Relaxed structures from a DFT study of these cases:
- the reaction OctSH → C8H17S* + H* (by S-H scission, opening one of the surface's Si-O bonds; OctSH = 1-octanethiol) on amorphous SiO2 with 4.1 OH per nm²
- the reaction OH* + OctSH → C8H17S* + H2O (OctSH = 1-octanethiol) on amorphous SiO2 with 4.1 OH per nm²
- 1-octanethiol adsorbed on amorphous SiO2 with 4.1 OH per nm²

They can include metastable forms and reference structures, such as a clean host or a free molecule. Learned potentials proposed many of the starting structures, and made any amorphous part.

A slab (H24O120Si58), relaxed in r2SCAN+rVV10 with the first 68 atoms held:
202
Lattice="16.9037 0 0 -0.0083 17.1644 0 0 0 32.5" pbc="T T F"
H 10.616 1.342 6
H 2.16 9.924 6
H 2.668 0.668 6.221
H 15.612 7.37 6.189
H 7.798 8.538 6.236
H 11.116 9.25 6.221
H 7.156 15.953 6.189
H 16.245 17.12 6.236
O 8.445 7.943 6.618
O 16.893 16.526 6.618
O 2.127 1.013 6.933
O 10.575 9.595 6.933
O 16.772 5.327 7.092
O 8.316 13.909 7.092
H 2.018 3.974 7.212
H 10.465 12.556 7.212
Si 10.798 1.415 7.449
Si 15.903 6.655 7.436
Si 2.342 9.997 7.449
Si 7.447 15.237 7.436
O 12.301 2.023 7.744
Si 9.534 8.569 7.654
O 3.845 10.605 7.744
Si 1.078 17.151 7.654
H 5.013 0.811 7.884
H 13.461 9.393 7.884
Si 1.007 4.649 8.027
Si 9.455 13.231 8.027
O 9.667 2.399 8.086
O 14.518 6.223 8.148
O 2.218 8.501 8.092
O 1.211 10.981 8.086
O 6.062 14.805 8.148
O 10.665 17.083 8.092
O 10.306 7.273 8.21
O 1.85 15.855 8.21
O 16.693 7.598 8.481
O 8.237 16.18 8.481
O 14.925 2.126 8.704
O 6.469 10.708 8.704
O 0.375 0.865 8.784
O 1.732 5.891 8.81
O 8.822 9.447 8.784
O 10.179 14.474 8.81
O 10.386 4.781 8.875
O 1.93 13.363 8.875
Si 13.327 1.973 9.001
O 0.263 3.551 8.951
Si 1.32 7.47 8.968
Si 4.871 10.555 9.001
O 8.71 12.133 8.951
Si 9.767 16.052 8.968
Si 16.445 2.143 9.301
Si 9.608 3.451 9.312
Si 10.825 6.255 9.347
Si 7.989 10.725 9.301
Si 1.152 12.034 9.312
Si 2.369 14.837 9.347
O 13.062 0.506 9.647
O 4.605 9.089 9.647
O 8.096 3.811 9.835
O 16.543 12.393 9.835
O 12.956 3.131 10.101
O 4.5 11.713 10.101
O 10.351 2.717 10.562
O 1.894 11.3 10.562
O 10.039 6.651 10.685
O 1.583 15.233 10.685
Si 5.178 0.865 9.329
Si 13.625 9.447 9.329
O 6.314 1.986 9.455
O 14.763 10.568 9.454
O 12.415 6.214 9.66
Si 14.006 6.524 9.67
O 3.959 14.797 9.66
Si 5.55 15.106 9.67
O 14.195 8.088 9.988
O 5.739 16.67 9.988
O 3.832 1.235 10.158
O 12.28 9.818 10.157
O 1.255 7.872 10.536
O 9.703 16.454 10.536
Si 7.003 2.893 10.569
Si 15.45 11.475 10.568
O 14.9 5.772 10.81
O 6.443 14.354 10.81
O 16.494 1.977 10.902
O 8.037 10.559 10.902
Si 13.202 0.098 11.215
Si 4.746 8.679 11.215
O 5.819 3.755 11.273
O 14.267 12.337 11.272
O 2.112 2.527 11.548
O 6.161 7.988 11.501
O 10.559 11.109 11.548
O 14.609 16.571 11.501
O 7.909 1.986 11.575
O 16.356 10.568 11.574
Si 3.268 1.398 11.669
Si 13.174 3.003 11.705
O 3.531 7.757 11.714
Si 11.716 9.98 11.669
Si 4.717 11.585 11.705
O 11.979 16.339 11.714
O 0.157 4.374 11.774
O 8.605 12.956 11.775
Si 9.466 2.362 11.91
Si 0.564 2.796 11.912
Si 1.01 10.944 11.91
Si 9.012 11.378 11.913
O 14.653 3.512 12.033
Si 15.523 4.87 12.01
Si 1.962 8.1 11.966
O 6.197 12.094 12.034
Si 7.067 13.452 12.011
Si 10.41 16.682 11.966
O 13.122 1.446 12.104
Si 10.058 7.346 12.142
O 4.666 10.028 12.104
Si 1.603 15.928 12.142
O 11.178 8.538 12.217
O 2.722 17.12 12.218
O 8.627 8.029 12.373
O 0.171 16.611 12.374
O 10.194 1.05 12.489
O 1.738 9.632 12.489
O 4.44 2.003 12.651
Si 5.187 3.455 12.74
O 12.182 3.771 12.725
O 12.887 10.585 12.651
Si 13.634 12.037 12.739
O 3.725 12.352 12.725
O 9.375 3.672 12.846
Si 7.095 7.861 12.813
O 0.918 12.254 12.846
Si 15.542 16.444 12.813
O 1.427 7.174 13.171
O 9.875 15.756 13.171
O 4.14 4.548 13.343
O 10.218 6.186 13.268
O 12.587 13.13 13.341
O 1.762 14.768 13.268
O 0.377 2.226 13.404
O 6.792 6.37 13.362
O 8.824 10.808 13.404
O 15.238 14.954 13.363
O 15.42 5.435 13.522
O 6.963 14.017 13.523
O 6.487 3.631 13.712
O 14.934 12.214 13.712
O 15.27 0.487 13.885
O 6.814 9.069 13.884
Si 9.685 4.81 13.956
Si 1.228 13.392 13.956
Si 12.212 3.675 14.378
Si 6.844 5.094 14.366
Si 3.755 12.256 14.377
Si 15.29 13.676 14.366
H 13.044 1.6 14.487
Si 16.179 1.732 14.47
H 4.583 10.179 14.477
Si 7.723 10.313 14.47
Si 1.928 7.253 14.731
Si 10.374 15.834 14.731
O 15.249 3.003 14.806
Si 4.105 5.241 14.833
O 3.472 6.711 14.757
O 6.793 11.585 14.806
Si 12.552 13.823 14.831
O 11.919 15.293 14.758
O 12.32 2.12 14.855
O 10.813 4.231 14.937
Si 14.95 4.618 14.875
O 8.366 5.038 14.883
O 3.863 10.7 14.853
O 2.356 12.813 14.937
O 4.881 13.238 14.95
Si 6.493 13.199 14.875
O 16.813 13.621 14.882
O 13.338 4.658 14.95
H 10.877 0.849 15.131
H 2.424 9.432 15.131
O 10.267 0.133 15.366
O 5.629 5.331 15.421
O 1.813 8.717 15.365
O 14.075 13.912 15.421
O 1.04 6.23 15.634
O 9.487 14.811 15.633
O 0.129 1.233 15.752
O 3.126 4.397 15.829
O 8.576 9.814 15.752
O 11.572 12.977 15.826
H 3.202 3.445 15.911
H 1.543 5.455 15.932
H 11.639 12.022 15.895
H 9.991 14.035 15.929
H 16.374 5.808 16.068
H 7.916 14.39 16.07
O 15.549 5.298 16.185
O 7.09 13.88 16.186
H 16.57 0.91 16.526
H 8.114 9.492 16.527

A slab (C8H42O120SSi58), relaxed in r2SCAN+rVV10 with the first 68 atoms held:
229
Lattice="16.9037 0 0 -0.0083 17.1644 0 0 0 32.5" pbc="T T F"
H 10.616 1.342 6
H 2.16 9.924 6
H 2.668 0.668 6.221
H 15.612 7.37 6.189
H 7.798 8.538 6.236
H 11.116 9.25 6.221
H 7.156 15.952 6.189
H 16.246 17.12 6.236
O 8.445 7.943 6.618
O 16.893 16.526 6.618
O 2.127 1.013 6.933
O 10.575 9.595 6.933
O 16.772 5.327 7.092
O 8.316 13.909 7.092
H 2.018 3.974 7.212
H 10.465 12.556 7.212
Si 10.798 1.414 7.449
Si 15.903 6.655 7.436
Si 2.342 9.997 7.449
Si 7.447 15.237 7.436
O 12.301 2.023 7.744
Si 9.534 8.569 7.654
O 3.845 10.606 7.744
Si 1.078 17.151 7.654
H 5.013 0.811 7.884
H 13.46 9.394 7.884
Si 1.007 4.649 8.027
Si 9.455 13.231 8.027
O 9.667 2.399 8.086
O 14.518 6.223 8.148
O 2.218 8.501 8.092
O 1.211 10.981 8.086
O 6.062 14.805 8.148
O 10.665 17.083 8.092
O 10.306 7.273 8.21
O 1.85 15.855 8.21
O 16.693 7.598 8.481
O 8.237 16.18 8.481
O 14.925 2.126 8.704
O 6.469 10.708 8.704
O 0.374 0.865 8.784
O 1.732 5.892 8.81
O 8.822 9.447 8.784
O 10.179 14.474 8.81
O 10.386 4.781 8.875
O 1.93 13.363 8.875
Si 13.327 1.973 9
O 0.263 3.551 8.951
Si 1.32 7.47 8.968
Si 4.871 10.555 9
O 8.71 12.133 8.951
Si 9.767 16.052 8.968
Si 16.445 2.143 9.301
Si 9.608 3.452 9.312
Si 10.824 6.255 9.346
Si 7.989 10.725 9.301
Si 1.152 12.034 9.312
Si 2.368 14.837 9.346
O 13.062 0.506 9.647
O 4.606 9.089 9.647
O 8.096 3.811 9.835
O 16.543 12.393 9.835
O 12.956 3.131 10.101
O 4.5 11.713 10.101
O 10.35 2.717 10.562
O 1.894 11.3 10.562
O 10.039 6.651 10.685
O 1.583 15.233 10.685
Si 5.176 0.866 9.326
Si 13.626 9.446 9.33
O 6.309 1.989 9.457
O 14.764 10.566 9.456
O 12.415 6.214 9.66
Si 14.007 6.521 9.672
O 3.958 14.797 9.661
Si 5.548 15.107 9.669
O 14.195 8.086 9.989
O 5.734 16.672 9.991
O 3.819 1.233 10.141
O 12.281 9.817 10.158
O 1.256 7.873 10.536
O 9.7 16.452 10.536
Si 7.001 2.896 10.568
Si 15.45 11.475 10.57
O 14.903 5.77 10.809
O 6.444 14.355 10.806
O 16.496 1.973 10.903
O 8.038 10.561 10.903
Si 13.203 0.096 11.214
Si 4.745 8.681 11.216
O 5.816 3.759 11.27
O 14.266 12.336 11.273
O 6.161 7.993 11.509
O 10.562 11.11 11.547
O 14.609 16.565 11.495
O 7.904 1.986 11.574
O 2.107 2.525 11.556
O 16.357 10.571 11.578
Si 3.263 1.399 11.652
Si 13.174 3.001 11.704
O 3.531 7.758 11.713
Si 11.718 9.979 11.67
Si 4.718 11.587 11.704
O 11.978 16.337 11.712
O 0.155 4.365 11.79
O 8.606 12.958 11.773
Si 9.463 2.361 11.908
Si 0.556 2.787 11.928
Si 1.011 10.944 11.912
Si 9.015 11.38 11.911
O 14.654 3.509 12.028
Si 15.521 4.868 12.015
Si 1.961 8.097 11.967
O 6.198 12.097 12.036
Si 7.069 13.454 12.005
Si 10.41 16.681 11.964
O 13.117 1.444 12.1
Si 10.056 7.346 12.142
O 4.664 10.031 12.105
Si 1.6 15.926 12.142
O 11.176 8.538 12.217
O 2.724 17.122 12.221
O 8.626 8.033 12.377
O 0.171 16.608 12.379
O 10.188 1.047 12.489
O 1.738 9.63 12.491
O 4.45 1.992 12.63
Si 5.186 3.457 12.738
O 12.183 3.774 12.722
O 12.889 10.584 12.652
Si 13.636 12.036 12.742
O 3.728 12.357 12.724
O 9.371 3.67 12.844
Si 7.095 7.868 12.821
O 0.925 12.254 12.848
Si 15.537 16.447 12.812
O 1.428 7.167 13.168
O 9.876 15.753 13.171
O 4.136 4.534 13.349
O 10.213 6.185 13.268
O 12.587 13.126 13.348
O 1.77 14.771 13.271
O 0.378 2.204 13.418
O 6.793 6.379 13.376
O 8.828 10.816 13.404
O 15.236 14.955 13.364
O 15.409 5.437 13.523
O 6.962 14.032 13.513
O 6.491 3.631 13.704
O 14.938 12.217 13.711
O 15.259 0.495 13.866
O 6.816 9.084 13.888
Si 9.681 4.808 13.954
Si 1.231 13.393 13.957
Si 12.214 3.678 14.375
Si 6.841 5.093 14.37
Si 3.758 12.261 14.376
Si 15.292 13.679 14.367
H 13.08 1.614 14.54
Si 16.163 1.726 14.492
H 4.572 10.177 14.456
Si 7.727 10.327 14.473
H 3.722 0.959 14.617
O 3.48 6.702 14.748
Si 1.93 7.227 14.729
Si 10.385 15.838 14.726
O 12.317 2.119 14.845
O 15.235 3.006 14.792
Si 4.098 5.223 14.848
O 6.812 11.611 14.815
Si 12.556 13.821 14.837
O 11.924 15.292 14.757
O 10.811 4.227 14.93
Si 14.946 4.618 14.879
O 8.365 5.03 14.884
O 3.873 10.708 14.855
O 2.361 12.82 14.939
Si 6.493 13.22 14.869
O 4.881 13.252 14.946
O 16.817 13.625 14.88
O 13.332 4.663 14.954
H 10.91 0.852 15.113
H 2.403 9.408 15.139
O 10.285 0.146 15.346
O 5.629 5.32 15.425
O 1.802 8.687 15.375
O 14.078 13.907 15.425
H 6.154 1.475 15.568
O 1.053 6.186 15.618
O 9.493 14.831 15.645
S 3.197 1.167 15.836
O 3.131 4.381 15.84
O 8.577 9.832 15.759
O 11.568 12.987 15.834
H 0.836 0.882 15.875
O 16.843 1.238 15.864
H 3.192 3.403 15.873
H 1.57 5.415 15.912
H 11.65 12.037 15.934
H 9.997 14.057 15.946
H 16.387 5.783 16.075
H 7.921 14.411 16.055
O 15.543 5.303 16.186
O 7.072 13.94 16.17
H 8.537 2.016 16.318
H 8.113 9.503 16.53
C 5.856 1.484 16.622
H 4.822 16.726 16.558
C 4.634 0.604 16.814
H 5.597 2.521 16.865
H 10.831 2.536 16.97
H 7.325 0.016 17.2
C 8.228 1.962 17.369
H 13.313 2.898 17.434
C 7.028 1.032 17.487
H 7.933 2.978 17.657
H 4.284 0.631 17.848
H 9.685 0.491 17.917
C 10.631 2.413 18.038
C 9.416 1.512 18.208
H 12.108 0.886 18.325
H 10.403 3.418 18.417
H 6.709 0.977 18.535
C 13.093 2.795 18.499
C 11.89 1.886 18.716
H 12.907 3.797 18.893
H 13.99 2.407 18.984
H 9.127 1.472 19.266
H 11.704 1.762 19.788

A slab (C8H42O120SSi58), relaxed in r2SCAN+rVV10 with the first 68 atoms held:
229
Lattice="16.9037 0 0 -0.0083 17.1644 0 0 0 32.5" pbc="T T F"
H 10.616 1.342 6
H 2.16 9.924 6
H 2.668 0.668 6.221
H 15.612 7.37 6.189
H 7.798 8.538 6.236
H 11.116 9.25 6.221
H 7.156 15.952 6.189
H 16.246 17.12 6.236
O 8.445 7.943 6.618
O 16.893 16.526 6.618
O 2.127 1.013 6.933
O 10.575 9.595 6.933
O 16.772 5.327 7.092
O 8.316 13.909 7.092
H 2.018 3.974 7.212
H 10.465 12.556 7.212
Si 10.798 1.414 7.449
Si 15.903 6.655 7.436
Si 2.342 9.997 7.449
Si 7.447 15.237 7.436
O 12.301 2.023 7.744
Si 9.534 8.569 7.654
O 3.845 10.606 7.744
Si 1.078 17.151 7.654
H 5.013 0.811 7.884
H 13.46 9.394 7.884
Si 1.007 4.649 8.027
Si 9.455 13.231 8.027
O 9.667 2.399 8.086
O 14.518 6.223 8.148
O 2.218 8.501 8.092
O 1.211 10.981 8.086
O 6.062 14.805 8.148
O 10.665 17.083 8.092
O 10.306 7.273 8.21
O 1.85 15.855 8.21
O 16.693 7.598 8.481
O 8.237 16.18 8.481
O 14.925 2.126 8.704
O 6.469 10.708 8.704
O 0.374 0.865 8.784
O 1.732 5.892 8.81
O 8.822 9.447 8.784
O 10.179 14.474 8.81
O 10.386 4.781 8.875
O 1.93 13.363 8.875
Si 13.327 1.973 9
O 0.263 3.551 8.951
Si 1.32 7.47 8.968
Si 4.871 10.555 9
O 8.71 12.133 8.951
Si 9.767 16.052 8.968
Si 16.445 2.143 9.301
Si 9.608 3.452 9.312
Si 10.824 6.255 9.346
Si 7.989 10.725 9.301
Si 1.152 12.034 9.312
Si 2.368 14.837 9.346
O 13.062 0.506 9.647
O 4.606 9.089 9.647
O 8.096 3.811 9.835
O 16.543 12.393 9.835
O 12.956 3.131 10.101
O 4.5 11.713 10.101
O 10.35 2.717 10.562
O 1.894 11.3 10.562
O 10.039 6.651 10.685
O 1.583 15.233 10.685
Si 5.178 0.865 9.329
Si 13.62 9.451 9.328
O 6.315 1.985 9.454
O 14.761 10.568 9.455
O 12.415 6.212 9.658
Si 14.003 6.526 9.669
O 3.959 14.796 9.66
Si 5.55 15.105 9.671
O 14.186 8.09 9.99
O 5.738 16.669 9.989
O 12.27 9.828 10.146
O 3.832 1.236 10.157
O 1.256 7.873 10.535
O 9.702 16.456 10.535
Si 7.003 2.892 10.568
Si 15.449 11.476 10.566
O 14.899 5.774 10.806
O 6.445 14.353 10.809
O 16.492 1.98 10.903
O 8.038 10.559 10.903
Si 13.199 0.098 11.216
Si 4.748 8.682 11.216
O 5.818 3.753 11.271
O 14.272 12.349 11.264
O 2.111 2.528 11.547
O 6.165 7.993 11.501
O 14.607 16.574 11.505
O 7.908 1.984 11.574
O 16.353 10.567 11.574
O 10.556 11.105 11.565
Si 3.268 1.398 11.668
Si 13.171 3.004 11.704
O 3.533 7.759 11.716
Si 11.716 9.979 11.664
Si 4.717 11.588 11.704
O 11.976 16.34 11.714
O 0.155 4.376 11.778
O 8.603 12.951 11.79
Si 9.466 2.36 11.911
Si 0.564 2.798 11.913
Si 1.007 10.943 11.909
Si 9.007 11.371 11.925
O 14.65 3.516 12.038
Si 15.521 4.873 12.008
Si 1.963 8.099 11.964
O 6.196 12.094 12.032
Si 7.065 13.453 12.013
Si 10.406 16.679 11.967
O 13.119 1.447 12.104
Si 10.064 7.345 12.143
O 4.661 10.031 12.105
Si 1.597 15.932 12.14
O 11.19 8.53 12.2
O 2.72 17.121 12.217
O 8.632 8.028 12.379
O 0.168 16.622 12.37
O 10.192 1.047 12.492
O 1.733 9.629 12.491
O 12.905 10.584 12.627
O 4.44 2.002 12.65
Si 5.188 3.453 12.738
O 12.177 3.769 12.724
Si 13.632 12.047 12.727
O 3.726 12.362 12.722
O 9.375 3.669 12.848
Si 7.099 7.863 12.813
O 0.916 12.249 12.849
Si 15.542 16.453 12.816
O 1.426 7.166 13.164
O 9.867 15.747 13.164
O 4.138 4.543 13.342
O 10.224 6.182 13.265
O 12.589 13.142 13.319
O 1.747 14.771 13.266
O 0.38 2.23 13.406
O 6.79 6.371 13.359
O 8.81 10.797 13.415
O 15.247 14.962 13.369
O 15.413 5.45 13.516
O 6.948 14.024 13.523
O 6.487 3.632 13.711
O 14.93 12.216 13.706
O 15.269 0.501 13.884
O 6.811 9.068 13.882
Si 9.685 4.81 13.955
Si 1.217 13.395 13.953
H 13.007 1.58 14.438
Si 12.207 3.67 14.376
Si 6.845 5.096 14.363
H 4.555 10.182 14.446
Si 3.749 12.268 14.374
Si 15.279 13.68 14.366
Si 16.179 1.743 14.473
Si 7.699 10.321 14.479
Si 1.923 7.235 14.723
Si 10.362 15.801 14.727
O 15.269 3.028 14.814
Si 4.107 5.235 14.832
O 3.468 6.703 14.756
H 13.92 9.469 14.779
O 3.85 10.709 14.843
O 6.763 11.593 14.798
Si 12.532 13.806 14.827
O 11.914 15.287 14.75
O 12.32 2.116 14.852
O 10.81 4.228 14.939
Si 14.942 4.636 14.87
O 13.331 4.659 14.945
O 8.367 5.042 14.88
O 2.351 12.827 14.933
Si 6.479 13.21 14.876
O 16.804 13.613 14.884
O 4.867 13.254 14.957
H 10.826 0.817 15.147
H 2.41 9.414 15.132
O 10.227 0.093 15.381
O 5.629 5.329 15.419
O 1.799 8.697 15.362
O 14.062 13.914 15.414
S 11.714 9.731 15.519
O 1.036 6.206 15.621
O 9.492 14.747 15.61
H 16.083 10.246 15.738
H 11.594 11.946 15.738
O 0.122 1.24 15.758
O 3.127 4.39 15.829
C 13.494 9.414 15.784
O 8.498 9.835 15.802
O 11.562 12.931 15.788
H 3.202 3.436 15.904
H 1.544 5.434 15.919
H 10.015 13.966 15.87
H 16.365 5.818 16.066
H 13.61 8.384 16.126
H 7.933 14.354 16.075
O 15.514 5.351 16.177
O 7.085 13.878 16.189
H 13.95 11.423 16.385
H 16.558 0.91 16.527
H 8.031 9.847 16.639
H 1.341 11.005 16.585
C 14.173 10.403 16.714
H 11.306 9.509 16.779
C 15.685 10.216 16.76
H 15.933 9.223 17.151
H 16.115 12.277 17.186
H 3.574 11.792 17.301
C 0.988 11.149 17.611
C 16.376 11.292 17.592
H 1.481 13.233 17.59
H 13.752 10.309 17.721
H 3.78 14.218 17.871
H 1.266 10.237 18.153
C 1.708 12.352 18.203
C 3.22 12.167 18.268
H 15.986 11.275 18.616
C 3.966 13.445 18.62
H 5.045 13.288 18.663
H 3.455 11.38 18.994
H 1.322 12.568 19.207
H 3.643 13.835 19.589

A slab (C8H42O120SSi58), relaxed in r2SCAN+rVV10 with the first 68 atoms held:
229
Lattice="16.9037 0 0 -0.0083 17.1644 0 0 0 32.5" pbc="T T F"
H 10.616 1.342 6
H 2.16 9.924 6
H 2.668 0.668 6.221
H 15.612 7.37 6.189
H 7.798 8.538 6.236
H 11.116 9.25 6.221
H 7.156 15.952 6.189
H 16.246 17.12 6.236
O 8.445 7.943 6.618
O 16.893 16.526 6.618
O 2.127 1.013 6.933
O 10.575 9.595 6.933
O 16.772 5.327 7.092
O 8.316 13.909 7.092
H 2.018 3.974 7.212
H 10.465 12.556 7.212
Si 10.798 1.414 7.449
Si 15.903 6.655 7.436
Si 2.342 9.997 7.449
Si 7.447 15.237 7.436
O 12.301 2.023 7.744
Si 9.534 8.569 7.654
O 3.845 10.606 7.744
Si 1.078 17.151 7.654
H 5.013 0.811 7.884
H 13.46 9.394 7.884
Si 1.007 4.649 8.027
Si 9.455 13.231 8.027
O 9.667 2.399 8.086
O 14.518 6.223 8.148
O 2.218 8.501 8.092
O 1.211 10.981 8.086
O 6.062 14.805 8.148
O 10.665 17.083 8.092
O 10.306 7.273 8.21
O 1.85 15.855 8.21
O 16.693 7.598 8.481
O 8.237 16.18 8.481
O 14.925 2.126 8.704
O 6.469 10.708 8.704
O 0.374 0.865 8.784
O 1.732 5.892 8.81
O 8.822 9.447 8.784
O 10.179 14.474 8.81
O 10.386 4.781 8.875
O 1.93 13.363 8.875
Si 13.327 1.973 9
O 0.263 3.551 8.951
Si 1.32 7.47 8.968
Si 4.871 10.555 9
O 8.71 12.133 8.951
Si 9.767 16.052 8.968
Si 16.445 2.143 9.301
Si 9.608 3.452 9.312
Si 10.824 6.255 9.346
Si 7.989 10.725 9.301
Si 1.152 12.034 9.312
Si 2.368 14.837 9.346
O 13.062 0.506 9.647
O 4.606 9.089 9.647
O 8.096 3.811 9.835
O 16.543 12.393 9.835
O 12.956 3.131 10.101
O 4.5 11.713 10.101
O 10.35 2.717 10.562
O 1.894 11.3 10.562
O 10.039 6.651 10.685
O 1.583 15.233 10.685
Si 5.177 0.868 9.328
Si 13.626 9.447 9.327
O 6.315 1.987 9.452
O 14.757 10.572 9.458
O 12.414 6.216 9.661
Si 14.005 6.525 9.668
O 3.958 14.799 9.659
Si 5.549 15.109 9.669
O 14.194 8.089 9.99
O 5.736 16.673 9.987
O 12.272 9.812 10.146
O 3.831 1.241 10.154
O 1.255 7.871 10.537
O 9.705 16.453 10.537
Si 7.001 2.894 10.567
Si 15.449 11.477 10.571
O 14.897 5.77 10.807
O 6.445 14.363 10.807
O 16.497 1.979 10.903
O 8.04 10.558 10.901
Si 13.202 0.098 11.216
Si 4.751 8.68 11.217
O 5.815 3.756 11.267
O 14.262 12.335 11.279
O 2.115 2.532 11.549
O 6.165 7.986 11.512
O 10.56 11.112 11.545
O 14.611 16.577 11.504
O 7.906 1.987 11.574
O 16.355 10.568 11.575
Si 3.27 1.401 11.668
Si 13.177 3.003 11.703
O 3.534 7.756 11.711
Si 11.71 9.98 11.654
Si 4.719 11.582 11.707
O 11.981 16.338 11.716
O 0.158 4.378 11.776
O 8.605 12.964 11.763
Si 9.465 2.357 11.908
Si 0.567 2.8 11.912
Si 1.01 10.945 11.91
Si 9.009 11.388 11.909
O 14.657 3.51 12.035
Si 15.523 4.871 12.006
Si 1.966 8.101 11.965
O 6.198 12.102 12.023
Si 7.067 13.459 12.007
Si 10.41 16.675 11.968
O 13.118 1.447 12.104
Si 10.057 7.343 12.143
O 4.67 10.027 12.101
Si 1.604 15.929 12.142
O 11.181 8.538 12.222
O 2.721 17.124 12.214
O 8.63 8.023 12.389
O 0.172 16.61 12.382
O 10.19 1.043 12.492
O 1.737 9.632 12.489
O 4.445 2.002 12.648
O 12.892 10.571 12.641
Si 5.189 3.455 12.737
O 12.189 3.775 12.726
Si 13.637 12.031 12.749
O 3.726 12.342 12.733
O 9.386 3.668 12.843
Si 7.093 7.873 12.831
O 0.915 12.259 12.839
Si 15.542 16.449 12.818
O 1.433 7.176 13.174
O 9.88 15.742 13.169
O 4.138 4.541 13.345
O 10.233 6.183 13.271
O 1.771 14.769 13.266
O 0.378 2.235 13.405
O 6.788 6.385 13.391
O 8.821 10.827 13.401
O 12.585 13.1 13.376
O 15.231 14.961 13.371
O 15.408 5.447 13.514
O 6.964 14.026 13.517
O 6.494 3.637 13.7
O 14.945 12.212 13.71
O 15.268 0.501 13.885
O 6.825 9.087 13.889
Si 1.234 13.393 13.95
Si 9.688 4.803 13.955
Si 12.217 3.671 14.375
Si 6.843 5.094 14.374
Si 3.761 12.262 14.387
Si 15.297 13.677 14.366
H 13.034 1.588 14.451
Si 16.181 1.742 14.472
Si 7.721 10.34 14.484
H 12.025 9.774 14.618
Si 1.939 7.253 14.731
H 4.694 10.249 14.699
Si 10.378 15.794 14.73
O 15.267 3.027 14.818
Si 4.104 5.229 14.838
O 3.477 6.701 14.759
O 6.755 11.595 14.78
O 11.923 15.261 14.758
O 12.334 2.118 14.852
O 10.819 4.226 14.937
Si 14.949 4.635 14.872
O 8.37 5.022 14.878
O 3.875 10.719 14.896
O 2.352 12.806 14.933
Si 6.484 13.212 14.869
O 4.871 13.271 14.942
O 16.821 13.629 14.876
Si 12.564 13.795 14.869
O 13.334 4.665 14.956
H 10.861 0.811 15.137
H 2.46 9.424 15.146
H 12.36 7.416 15.255
O 10.264 0.089 15.38
O 5.625 5.299 15.431
O 1.832 8.718 15.366
O 14.095 13.902 15.436
O 1.043 6.233 15.634
O 9.495 14.754 15.614
O 0.128 1.235 15.753
O 3.113 4.391 15.829
H 9.403 9.657 15.804
O 8.459 9.896 15.836
H 3.194 3.44 15.925
H 1.549 5.46 15.936
S 11.645 9.611 15.895
O 11.615 12.958 15.89
H 10.006 13.999 15.95
H 10.069 7.094 15.98
H 16.373 5.83 16.06
H 7.924 14.366 16.074
O 15.522 5.359 16.173
C 12.444 7.977 16.187
H 11.843 12.058 16.164
O 7.079 13.887 16.183
H 7.763 7.47 16.391
H 13.497 8.153 16.403
H 16.575 0.84 16.497
H 5.466 8.201 16.482
C 10.293 6.858 17.029
H 10.157 5.778 17.122
C 11.757 7.23 17.32
H 12.359 6.332 17.488
C 7.835 7.295 17.471
H 7.594 6.237 17.628
C 5.406 8.032 17.566
H 5.065 6.998 17.683
H 3.4 8.859 17.741
C 9.269 7.571 17.907
H 9.448 8.652 17.877
H 4.692 10.027 18.022
H 7.119 9.222 18.07
H 11.824 7.819 18.241
C 6.802 8.178 18.16
C 4.392 8.988 18.179
H 9.41 7.27 18.952
H 6.77 7.953 19.234
H 4.307 8.828 19.256
